Relaxed surfaces of K2HfSe3 (Cmc21)

Miller indices refer to the conventional cell with roughly a = 12.2 Å, b = 8.6 Å, c = 7.2 Å. A slab's termination, or an adsorbate's site, needn't be the most stable one. Unless it was free, the lattice is the bulk crystal's, which may come from another functional.

A (100) slab (4 Hf, 8 K and 12 Se atoms), relaxed in r2SCAN+rVV10:
24
Lattice="7.0931 0 0 0 8.5619 0 0 0 25.7865" pbc="T T F"
K 5.728 1.533 7.916
K 2.181 7.028 7.916
Se 3.63 4.011 7.98
Se 0.084 4.551 7.98
Se 1.312 1.082 9.735
Hf 1.725 3.514 9.736
Hf 5.272 5.048 9.736
Se 4.859 7.48 9.735
Se 3.565 4.15 11.547
Se 0.019 4.412 11.547
K 5.46 1.412 11.813
K 1.913 7.15 11.813
K 1.913 2.869 13.974
K 5.46 5.693 13.974
Se 0.019 0.131 14.24
Se 3.565 8.431 14.24
Hf 5.272 0.767 16.051
Se 4.859 3.199 16.052
Se 1.312 5.362 16.052
Hf 1.725 7.795 16.051
Se 0.084 0.27 17.806
Se 3.63 8.292 17.806
K 2.181 2.748 17.871
K 5.728 5.814 17.871

A (110) slab (4 Hf, 8 K and 12 Se atoms), relaxed in r2SCAN+rVV10:
24
Lattice="7.0931 0 0 0 7.5713 0 0 0 29.7407" pbc="T T F"
K 5.257 2.968 8.012
Se 4.983 7.46 8.776
Se 0.153 4.242 10.054
K 1.995 1.136 10.215
Se 3.696 3.92 10.559
Hf 5.333 5.987 10.714
Hf 1.759 5.074 11.932
Se 0.069 7.056 12.288
Se 3.619 6.89 12.495
K 5.565 2.223 12.632
Se 1.331 3.653 13.884
K 5.535 5.466 14.817
K 1.988 0.615 14.924
Se 4.878 2.427 15.856
K 2.019 3.858 17.109
Se 0.072 6.761 17.245
Se 3.615 6.596 17.453
Hf 5.306 1.006 17.809
Hf 1.787 0.093 19.027
Se 0.15 2.16 19.182
K 5.542 4.944 19.526
Se 3.7 1.838 19.687
Se 1.437 6.191 20.964
K 1.711 3.112 21.728

A (311) slab (8 Hf, 16 K and 24 Se atoms), relaxed in r2SCAN+rVV10 with the first 22 atoms held:
48
Lattice="10.3749 0 0 1.3166 11.0402 0 0 0 28.3408" pbc="T T F"
Se 9.729 10.214 11.798
Hf 9.213 5.235 11.857
Se 6.608 5.203 12.139
K 6.687 8.518 12.152
K 2.242 1.171 12.297
Se 9.914 3.008 12.588
Se 3.238 8.925 12.603
K 6.641 1.775 12.726
K 3.512 5.468 12.87
Hf 11.016 8.467 12.93
Se 9.186 6.886 13.939
Se 5.816 10.608 14.402
Se 2.887 3.152 15.109
Hf 3.687 9.214 15.168
K 10.22 1.456 15.464
Se 11.458 9.182 15.45
K 7.091 5.15 15.608
Se 6.771 1.864 15.914
Se 4.388 6.987 15.9
K 1.115 5.754 16.037
Hf 4.174 1.406 16.241
K 8.362 9.447 16.181
Se 6.038 2.767 7.678
Se 1.8 1.341 8.352
K 7.857 7.964 8.402
K 1.96 4.614 8.779
Se 4.919 6.508 8.75
Hf 4.22 1.515 8.928
Se 8.704 4.916 9.249
K 3.266 9.191 9.353
K 9.035 1.601 9.478
Hf 6.126 4.569 9.608
Se 6.344 10.396 9.731
Se 4.233 3.121 10.868
Se 0.947 6.629 11.08
Se 9.304 3.731 17.352
Se 3.771 10.782 17.374
Hf 7.28 2.305 18.453
Se 7.844 7.304 18.466
K 1.169 8.8 18.701
Se 4.687 2.247 18.776
K 4.762 5.576 18.97
Se 8.256 0.172 19.124
K 1.347 2.404 19.189
Hf 9.14 5.354 19.263
K 6.513 10.088 19.526
Se 1.2 5.731 19.723
Se 7.57 3.887 20.58

A (201) slab (6 Hf, 12 K and 18 Se atoms), relaxed in r2SCAN+rVV10 with the first 12 atoms held:
36
Lattice="8.5619 0 0 -4.281 9.4505 0 0 0 28.9767" pbc="T T F"
K -1.399 4.046 12.467
Se -1.118 7.512 12.866
Se 0.186 0.977 13.048
Hf -3.528 7.833 13.149
Se 4.095 5.4 13.392
K 2.882 2.55 14.166
K 1.399 6.708 14.811
Se 5.399 0.723 15.21
Se -0.186 3.639 15.392
Hf 7.809 1.045 15.493
Se 4.467 8.061 15.735
K 5.68 5.212 16.509
K 2.609 8.387 7.844
Se 3.893 0.23 8.297
Se 4.302 4.815 8.299
Se 7.376 2.056 8.771
Hf 4.984 2.398 8.886
K -1.446 6.682 9.335
K 1.508 1.529 10.141
Se 4.213 7.729 10.635
Se 1.099 5.125 10.729
Hf 3.518 5.199 10.797
Se 4.376 2.697 11.33
K 1.434 9.239 11.673
K -1.339 9.417 17.263
Se -0.001 6.324 17.519
Se 3.097 3.395 17.654
Hf 0.67 3.71 17.877
Se -0.343 1.337 18.17
K 2.748 7.735 18.588
K 5.551 2.866 19.861
Hf -0.7 6.52 19.918
Se 5.405 6.534 19.899
Se 0.192 4.184 20.489
Se 0.181 8.782 20.534
K 1.387 0.392 20.843
